Relaxed point defects in HgBeS2 (I-42d)

Each is one defect in a periodic cell, named by the atoms that it adds and removes. Nearby atoms may have rearranged, and its site needn't be the most stable one. Unless it was free, the lattice is the bulk crystal's, which may come from another functional.

One S vacancy (Be16Hg16S31), relaxed in r2SCAN:
63
Lattice="-10.9622 0 0 0 -10.9622 0 16.4433 16.4433 10.2283" pbc="T T T"
Be -8.277 -2.712 0.026
Be -2.749 -2.701 0.025
Hg -0.101 -5.506 0.124
Hg -5.482 0.024 0.054
Hg 0.493 0.38 0.383
S -7.25 -6.875 1.237
S -1.733 -1.292 1.213
S -1.733 -6.93 1.344
S -3.749 -4.111 1.279
S 1.71 -4.111 1.279
S -7.25 -1.347 1.32
S -3.727 1.37 1.279
Hg 0.493 2.36 2.174
Hg -0.101 -2.715 2.433
Be -2.749 -5.521 2.533
Be 2.685 -5.509 2.531
Hg -5.482 2.717 2.503
Hg -5.448 -2.77 2.624
Be -2.711 -0.023 2.569
Be 2.921 -0.338 2.9
S 1.29 4.349 3.693
S -1.387 -4.5 3.81
S 4.066 -4.514 3.811
S -1.329 0.986 3.807
S -4.154 4.471 3.817
S 1.328 -1.071 3.89
S -4.128 -0.975 3.856
S 4.072 1.028 3.875
Hg -2.696 2.715 4.938
Hg -2.728 -2.751 5.08
Be -0.037 0.008 5.138
Be 5.473 0.037 5.147
Be -0.038 5.415 5.053
Be 5.44 5.469 5.1
Hg 2.659 2.81 5.201
Hg 2.715 8.132 5.219
S 0.968 1.365 6.431
S 6.454 1.46 6.397
S 4.443 4.128 6.407
S 9.924 4.094 6.378
S 0.973 6.761 6.389
S 6.449 6.857 6.355
S 4.457 9.598 6.376
S 9.938 9.586 6.41
Hg 8.14 5.411 7.585
Be 5.444 8.214 7.647
Be 10.954 8.185 7.638
Hg 8.196 11.052 7.566
Be 5.443 2.806 7.732
Be 10.922 2.753 7.685
Hg 2.753 10.973 7.705
Hg 2.785 5.507 7.848
S 9.553 7.194 8.91
S 12.316 9.197 8.93
S 6.809 9.293 8.896
S 12.289 3.751 8.969
S 4.152 7.235 8.978
S 4.094 12.722 8.976
S 9.547 12.735 8.975
S 6.771 3.873 9.093
Be 8.402 8.56 9.885
Be 13.732 8.245 10.217
Hg 10.995 10.992 10.162
